Relaxed structures: Pm-3n W(110) on P63/mmc AlTi4N3(0001)

2 cells of W(110) on 10 of AlTi4N3(0001), with [001] along [1-100]; the film is strained by +4.5% and +2.4% in the plane and −2.5% along its normal. The learned potential PET-MAD placed the film on the substrate, for up to three pairs of terminations. DFT then relaxed up to 6 Å on each side of the interface, with the rest of the substrate held and the rest of the film rigid, and the same atoms of each slab alone.

The interface (Al10N30Ti40W64), relaxed in r2SCAN+rVV10:
144
Lattice="0 5.1589 0 -14.8924 0 0 0 0 38.4" pbc="T T F"
Al -13.407 0.855 7.278
Al -10.429 0.855 7.278
Al -7.45 0.855 7.278
Al -4.472 0.855 7.278
Al -1.493 0.855 7.278
Al -11.918 3.435 7.278
Al -8.939 3.435 7.278
Al -5.961 3.435 7.278
Al -2.982 3.435 7.278
Al -0.004 3.435 7.278
Ti -13.407 2.578 9.5
Ti -10.429 2.578 9.5
Ti -7.45 2.578 9.5
Ti -4.472 2.578 9.5
Ti -1.494 2.578 9.5
Ti -11.918 5.157 9.5
Ti -8.94 5.157 9.5
Ti -5.961 5.157 9.5
Ti -2.983 5.157 9.5
Ti -0.004 5.157 9.5
N -11.918 1.719 10.652
N -8.939 1.719 10.652
N -5.961 1.719 10.652
N -2.982 1.719 10.652
N -0.004 1.719 10.652
N -13.407 4.298 10.652
N -10.428 4.298 10.652
N -7.45 4.298 10.652
N -4.471 4.298 10.652
N -1.493 4.298 10.652
Ti -13.41 0.859 11.848
Ti -10.431 0.859 11.848
Ti -7.453 0.859 11.848
Ti -4.474 0.859 11.848
Ti -1.496 0.859 11.848
Ti -11.921 3.438 11.848
Ti -8.942 3.438 11.848
Ti -5.964 3.438 11.848
Ti -2.985 3.438 11.848
Ti -0.007 3.438 11.848
N -8.935 0.019 13.098
N -5.971 0.004 13.088
N -13.419 2.567 13.089
N -10.422 2.584 13.088
N -7.458 2.599 13.098
N -4.47 2.57 13.081
N -1.488 2.574 13.099
N -11.923 5.149 13.081
N -2.974 5.147 13.089
N -0.013 5.154 13.099
Ti -11.911 1.706 14.313
Ti -5.995 1.724 14.339
Ti -2.962 1.703 14.347
Ti -13.431 4.282 14.347
Ti -10.398 4.305 14.339
Ti -4.482 4.285 14.313
Ti -8.922 1.734 14.383
Ti -0.025 1.703 14.397
Ti -7.471 4.314 14.383
Ti -1.475 4.282 14.397
N -13.439 0.82 15.534
N -10.394 0.879 15.521
N -4.474 0.852 15.47
N -11.918 3.432 15.47
N -2.953 3.399 15.534
N -5.999 3.458 15.521
N -1.482 0.828 15.636
N -7.465 0.916 15.587
N -0.018 3.408 15.636
N -8.927 3.496 15.586
Ti -11.916 0.014 16.604
Ti -5.934 0.066 16.649
Ti -10.459 2.646 16.648
Ti -4.476 2.593 16.604
Ti -13.372 2.534 16.655
Ti -3.02 5.114 16.655
Ti -8.945 0.071 16.832
Ti -1.504 2.528 16.848
Ti -7.448 2.651 16.833
Ti -14.888 5.107 16.849
W -11.286 1.377 18.812
W -3.758 1.353 18.799
W -12.631 3.932 18.799
W -5.102 3.957 18.812
W -13.893 1.345 19.173
W -6.378 1.388 19.159
W -2.497 3.925 19.174
W -10.011 3.967 19.159
W -1.611 1.321 20.137
W -9.042 1.401 20.055
W -14.777 3.901 20.137
W -7.346 3.981 20.054
W -11.912 0.072 21.119
W -4.484 0.071 21.134
W -11.907 2.651 21.134
W -4.477 2.651 21.119
W -14.685 1.354 21.876
W -7.25 1.368 21.859
W -9.138 3.947 21.858
W -1.703 3.934 21.875
W -10.028 1.365 22.741
W -6.361 3.944 22.742
W -2.587 1.356 22.753
W -13.802 3.935 22.754
W -12.861 1.361 23.636
W -5.415 1.361 23.636
W -10.973 3.941 23.634
W -3.527 3.941 23.634
W -8.193 0.073 24.488
W -0.746 0.073 24.488
W -8.198 2.651 24.489
W -0.751 2.651 24.489
W -10.974 1.364 25.343
W -3.528 1.364 25.343
W -12.858 3.94 25.341
W -5.412 3.94 25.341
W -13.781 1.362 26.224
W -6.335 1.362 26.224
W -10.056 3.941 26.224
W -2.61 3.941 26.224
W -9.151 1.357 27.118
W -1.705 1.357 27.118
W -14.686 3.938 27.114
W -7.24 3.938 27.114
W -11.917 0.069 27.95
W -4.471 0.069 27.95
W -11.921 2.647 27.948
W -4.475 2.647 27.948
W -14.663 1.36 28.818
W -7.217 1.36 28.818
W -9.171 3.936 28.817
W -1.725 3.936 28.817
W -10.107 1.358 29.778
W -2.661 1.358 29.778
W -13.726 3.934 29.776
W -6.28 3.934 29.776
W -12.748 1.348 30.466
W -5.302 1.348 30.466
W -11.087 3.936 30.463
W -3.641 3.936 30.463
W -8.19 0.06 31.149
W -0.744 0.06 31.149
W -8.194 2.637 31.151
W -0.748 2.637 31.151

The strained slab of Pm-3n W(110) alone (W64), relaxed in r2SCAN+rVV10:
64
Lattice="0 5.1589 0 -14.8924 0 0 0 0 25.6" pbc="T T F"
W -11.455 1.329 6.59
W -4.009 1.389 6.587
W -12.375 3.908 6.589
W -4.929 3.968 6.587
W -13.936 1.354 7.121
W -6.487 1.373 7.121
W -9.896 3.932 7.121
W -2.452 3.953 7.12
W -9.176 1.364 8.006
W -1.731 1.366 8.005
W -14.653 3.945 8.006
W -7.207 3.944 8.006
W -11.913 0.086 8.973
W -4.47 0.069 8.974
W -4.468 2.648 8.973
W -11.917 2.665 8.973
W -14.695 1.365 9.716
W -7.248 1.364 9.717
W -9.134 3.943 9.716
W -1.689 3.944 9.716
W -10.042 1.364 10.62
W -2.597 1.364 10.62
W -13.788 3.944 10.62
W -6.341 3.943 10.62
W -12.859 1.364 11.498
W -5.413 1.364 11.498
W -10.971 3.944 11.495
W -3.525 3.944 11.495
W -8.19 0.076 12.349
W -0.744 0.076 12.349
W -8.195 2.654 12.35
W -0.749 2.654 12.35
W -10.971 1.367 13.204
W -3.525 1.367 13.204
W -12.855 3.943 13.202
W -5.409 3.943 13.202
W -13.779 1.365 14.085
W -6.333 1.365 14.085
W -10.053 3.944 14.085
W -2.607 3.944 14.085
W -9.149 1.361 14.979
W -1.703 1.361 14.979
W -14.683 3.941 14.976
W -7.237 3.941 14.976
W -11.915 0.072 15.811
W -4.469 0.072 15.811
W -11.919 2.65 15.809
W -4.472 2.65 15.809
W -14.661 1.364 16.679
W -7.214 1.364 16.679
W -9.169 3.939 16.678
W -1.722 3.939 16.678
W -10.104 1.361 17.639
W -2.658 1.361 17.639
W -13.723 3.937 17.637
W -6.277 3.937 17.637
W -12.746 1.351 18.327
W -5.3 1.351 18.327
W -11.084 3.939 18.325
W -3.638 3.939 18.325
W -8.188 0.063 19.011
W -0.742 0.063 19.011
W -8.191 2.64 19.012
W -0.745 2.64 19.012

The interface (Al10N30Ti40W64), relaxed in r2SCAN+rVV10:
144
Lattice="0 5.1589 0 -14.8924 0 0 0 0 38.4" pbc="T T F"
Al -13.407 0.855 7.054
Al -10.429 0.855 7.054
Al -7.45 0.855 7.054
Al -4.472 0.855 7.054
Al -1.493 0.855 7.054
Al -11.918 3.435 7.054
Al -8.939 3.435 7.054
Al -5.961 3.435 7.054
Al -2.982 3.435 7.054
Al -0.004 3.435 7.054
Ti -13.407 2.578 9.275
Ti -10.429 2.578 9.275
Ti -7.45 2.578 9.275
Ti -4.472 2.578 9.275
Ti -1.494 2.578 9.275
Ti -11.918 5.157 9.275
Ti -8.94 5.157 9.275
Ti -5.961 5.157 9.275
Ti -2.983 5.157 9.275
Ti -0.004 5.157 9.275
N -11.918 1.719 10.428
N -8.939 1.719 10.428
N -5.961 1.719 10.428
N -2.982 1.719 10.428
N -0.004 1.719 10.428
N -13.407 4.298 10.428
N -10.428 4.298 10.428
N -7.45 4.298 10.428
N -4.471 4.298 10.428
N -1.493 4.298 10.428
Ti -13.41 0.859 11.623
Ti -10.431 0.859 11.623
Ti -7.453 0.859 11.623
Ti -4.474 0.859 11.623
Ti -1.496 0.859 11.623
Ti -11.921 3.438 11.623
Ti -8.942 3.438 11.623
Ti -5.964 3.438 11.623
Ti -2.985 3.438 11.623
Ti -0.007 3.438 11.623
N -11.912 0.002 12.87
N -5.962 0 12.867
N -2.992 0.02 12.874
N -0.001 0.012 12.867
N -13.394 2.59 12.872
N -10.429 2.563 12.866
N -7.45 2.561 12.858
N -4.475 2.597 12.88
N -1.501 2.594 12.871
N -8.945 5.138 12.856
Ti -8.96 1.669 14.119
Ti -5.947 1.715 14.131
Ti -3.001 1.725 14.143
Ti -14.87 1.761 14.113
Ti -13.392 4.298 14.128
Ti -10.441 4.26 14.135
Ti -7.428 4.276 14.103
Ti -1.517 4.343 14.118
Ti -11.913 1.735 14.166
Ti -4.476 4.349 14.17
N -10.435 0.83 15.349
N -7.459 0.792 15.279
N -13.376 0.902 15.329
N -1.516 0.903 15.306
N -8.95 3.352 15.288
N -14.873 3.483 15.287
N -5.949 3.47 15.332
N -3.012 3.516 15.319
N -4.472 0.877 15.415
N -11.909 3.4 15.396
Ti -14.884 0.098 16.368
Ti -7.413 2.489 16.367
Ti -1.498 2.681 16.372
Ti -8.952 5.034 16.418
Ti -4.487 2.644 16.482
Ti -11.895 5.112 16.462
Ti -6.018 0.013 16.571
Ti -10.378 2.506 16.625
Ti -13.454 2.607 16.608
Ti -2.951 0.103 16.711
W -7.931 3.268 18.642
W -0.563 4.317 18.62
W -8.075 0.709 18.737
W -0.633 1.685 18.671
W -3.039 3.127 18.716
W -10.544 4.324 18.731
W -12.965 0.317 19.136
W -5.433 1.908 19.17
W -5.366 4.533 19.225
W -13.19 2.822 19.677
W -2.885 0.785 20.172
W -10.351 1.392 20.218
W -1.345 3.388 20.771
W -8.82 3.988 20.784
W -0.19 0.962 21.215
W -7.611 1.243 21.221
W -3.995 3.47 21.271
W -11.445 3.917 21.263
W -4.823 0.977 22.033
W -12.261 1.228 22.086
W -6.678 3.691 22.147
W -14.159 3.657 22.182
W -2.123 2.289 23.05
W -9.551 2.489 23.04
W -2.107 4.893 23.032
W -9.558 5.092 23.054
W -14.163 1.106 23.839
W -6.717 1.106 23.839
W -12.279 3.689 23.841
W -4.833 3.689 23.841
W -11.361 1.107 24.722
W -3.915 1.107 24.722
W -7.64 3.687 24.722
W -0.194 3.687 24.722
W -8.555 1.107 25.604
W -1.109 1.107 25.604
W -10.444 3.686 25.607
W -2.997 3.686 25.607
W -13.236 2.397 26.471
W -5.79 2.397 26.471
W -13.239 4.971 26.471
W -5.792 4.971 26.471
W -10.459 1.106 27.29
W -3.013 1.106 27.29
W -8.525 3.688 27.323
W -1.079 3.688 27.323
W -7.631 1.107 28.166
W -0.185 1.107 28.166
W -11.389 3.684 28.172
W -3.943 3.684 28.172
W -12.322 1.103 29.131
W -4.876 1.103 29.131
W -14.161 3.685 29.229
W -6.715 3.685 29.229
W -9.531 2.391 29.773
W -2.085 2.391 29.773
W -9.535 4.967 29.771
W -2.089 4.967 29.771
W -14.372 1.087 30.552
W -6.926 1.087 30.552
W -11.995 3.671 30.683
W -4.549 3.671 30.683
W -11.362 1.096 31.397
W -3.916 1.096 31.397

The strained slab of Pm-3n W(110) alone (W64), relaxed in r2SCAN+rVV10:
64
Lattice="0 5.1589 0 -14.8924 0 0 0 0 26.88" pbc="T T F"
W -7.497 3.795 6.734
W -0.048 3.808 6.737
W -7.987 1.242 7.484
W -0.531 1.25 7.485
W -2.932 3.606 7.601
W -10.363 3.715 7.606
W -5.539 2.529 8.343
W -12.983 2.552 8.351
W -12.995 5.111 8.383
W -5.557 5.087 8.394
W -10.193 1.26 8.957
W -2.735 1.267 8.969
W -8.353 3.829 9.058
W -0.911 3.829 9.053
W -14.833 1.265 9.994
W -7.394 1.261 9.993
W -11.113 3.841 9.992
W -3.668 3.848 9.986
W -12.005 1.267 10.842
W -4.561 1.275 10.843
W -13.933 3.847 10.878
W -6.486 3.844 10.88
W -9.265 2.54 11.719
W -1.819 2.543 11.717
W -9.267 5.133 11.72
W -1.82 5.137 11.719
W -13.914 1.26 12.558
W -6.468 1.26 12.558
W -12.03 3.843 12.559
W -4.584 3.843 12.559
W -11.112 1.261 13.44
W -3.666 1.261 13.44
W -14.837 3.841 13.44
W -7.391 3.841 13.44
W -8.306 1.261 14.323
W -0.86 1.261 14.323
W -10.194 3.84 14.325
W -2.748 3.84 14.325
W -12.987 2.551 15.189
W -5.541 2.551 15.189
W -12.989 5.125 15.189
W -5.543 5.125 15.189
W -10.21 1.26 16.008
W -2.764 1.26 16.008
W -8.276 3.842 16.042
W -0.83 3.842 16.042
W -14.828 1.262 16.884
W -7.382 1.262 16.884
W -11.139 3.838 16.891
W -3.693 3.838 16.891
W -12.073 1.257 17.849
W -4.627 1.257 17.849
W -13.912 3.839 17.947
W -6.465 3.839 17.947
W -9.281 2.546 18.491
W -1.835 2.546 18.491
W -9.286 5.121 18.49
W -1.84 5.121 18.49
W -14.123 1.241 19.27
W -6.677 1.241 19.27
W -11.745 3.825 19.402
W -4.299 3.825 19.402
W -11.113 1.25 20.115
W -3.667 1.25 20.115

The interface (Al10N30Ti40W64), relaxed in r2SCAN+rVV10:
144
Lattice="0 5.1589 0 -14.8924 0 0 0 0 38.4" pbc="T T F"
Ti -13.401 2.573 7.182
Ti -10.423 2.573 7.182
Ti -7.444 2.573 7.182
Ti -4.466 2.573 7.182
Ti -1.487 2.573 7.182
Ti -14.89 5.153 7.182
Ti -11.912 5.153 7.182
Ti -8.934 5.153 7.182
Ti -5.955 5.153 7.182
Ti -2.977 5.153 7.182
N -13.402 0.859 8.316
N -10.423 0.859 8.316
N -7.445 0.859 8.316
N -4.466 0.859 8.316
N -1.488 0.859 8.316
N -11.913 3.439 8.316
N -8.934 3.439 8.316
N -5.956 3.439 8.316
N -2.977 3.439 8.316
N 0.001 3.439 8.316
Ti -11.913 1.719 9.547
Ti -8.935 1.719 9.547
Ti -5.956 1.719 9.547
Ti -2.978 1.719 9.547
Ti 0 1.719 9.547
Ti -13.403 4.298 9.547
Ti -10.424 4.298 9.547
Ti -7.446 4.298 9.547
Ti -4.467 4.298 9.547
Ti -1.489 4.298 9.547
N -13.399 2.578 10.785
N -10.421 2.578 10.785
N -7.442 2.578 10.785
N -4.463 2.578 10.785
N -1.485 2.578 10.785
N -14.888 5.158 10.785
N -11.91 5.158 10.785
N -8.931 5.158 10.785
N -5.953 5.158 10.785
N -2.974 5.158 10.785
Ti -7.459 0.855 11.994
Ti -4.454 0.859 12.032
Ti -8.931 3.428 12.015
Ti -5.931 3.433 12.007
Ti -0.024 3.437 12.035
Ti -10.424 0.85 12.082
Ti -13.375 0.857 12.059
Ti -1.495 0.865 12.058
Ti -2.978 3.428 12.091
Ti -11.907 3.462 12.058
N -7.424 4.301 13.148
N -8.937 1.68 13.225
N -5.956 1.721 13.175
N -0.003 1.747 13.232
N -4.455 4.263 13.245
N -11.863 1.718 13.284
N -2.996 1.725 13.314
N -13.386 4.324 13.252
N -10.407 4.315 13.285
N -1.539 4.278 13.278
Ti -7.458 2.573 14.239
Ti -0.053 0.007 14.298
Ti -13.37 2.597 14.318
Ti -5.941 5.147 14.268
Ti -3.051 0.006 14.426
Ti -10.35 2.6 14.363
Ti -8.824 5.147 14.389
Ti -4.568 2.561 14.493
Ti -1.462 2.58 14.55
Ti -11.881 0.024 14.664
Al -6.803 1.211 16.393
Al -6.678 3.826 16.398
Al -14.126 1.25 16.484
Al -14.246 3.834 16.483
Al -1.956 0.021 16.821
Al -11.402 2.485 16.827
Al -3.455 2.605 16.922
Al -9.875 5.117 16.857
W -4.644 0.008 17.446
Al -8.677 2.544 17.672
W -12.303 5.078 17.828
Al -1.065 2.539 17.92
W -5.635 2.533 18.528
W -7.769 5.109 18.603
W -13.207 2.532 18.694
W -0.199 5.125 18.718
W -10.455 1.24 19.402
W -2.982 1.256 19.39
W -10.453 3.804 19.393
W -2.985 3.846 19.403
W -5.727 5.121 20.144
W -7.604 2.541 20.227
W -13.187 5.122 20.335
W -0.181 2.545 20.387
W -4.833 2.543 21.083
W -8.536 5.119 21.108
W -12.255 2.54 21.173
W -1.126 5.124 21.17
W -9.448 2.54 22.001
W -2.067 2.542 22.033
W -11.319 5.12 22.02
W -3.93 5.123 21.979
W -6.681 1.252 22.839
W -6.68 3.831 22.838
W -14.132 1.251 22.889
W -14.135 3.833 22.891
W -11.354 2.54 23.709
W -3.908 2.54 23.709
W -9.47 5.123 23.71
W -2.024 5.123 23.71
W -8.552 2.541 24.591
W -1.105 2.541 24.591
W -12.277 5.121 24.591
W -4.831 5.121 24.591
W -13.192 2.541 25.474
W -5.746 2.541 25.474
W -7.634 5.12 25.476
W -0.188 5.12 25.476
W -10.429 1.246 26.34
W -2.983 1.246 26.34
W -10.427 3.831 26.34
W -2.981 3.831 26.34
W -7.65 2.54 27.159
W -0.203 2.54 27.159
W -13.162 5.122 27.193
W -5.716 5.122 27.193
W -12.268 2.542 28.035
W -4.822 2.542 28.035
W -8.579 5.118 28.041
W -1.133 5.118 28.041
W -9.513 2.537 29
W -2.067 2.537 29
W -11.352 5.119 29.098
W -3.905 5.119 29.098
W -14.172 1.242 29.641
W -6.726 1.242 29.641
W -14.168 3.825 29.642
W -6.721 3.825 29.642
W -11.563 2.521 30.421
W -4.117 2.521 30.421
W -9.186 5.105 30.553
W -1.739 5.105 30.553
W -8.553 2.53 31.266
W -1.107 2.53 31.266
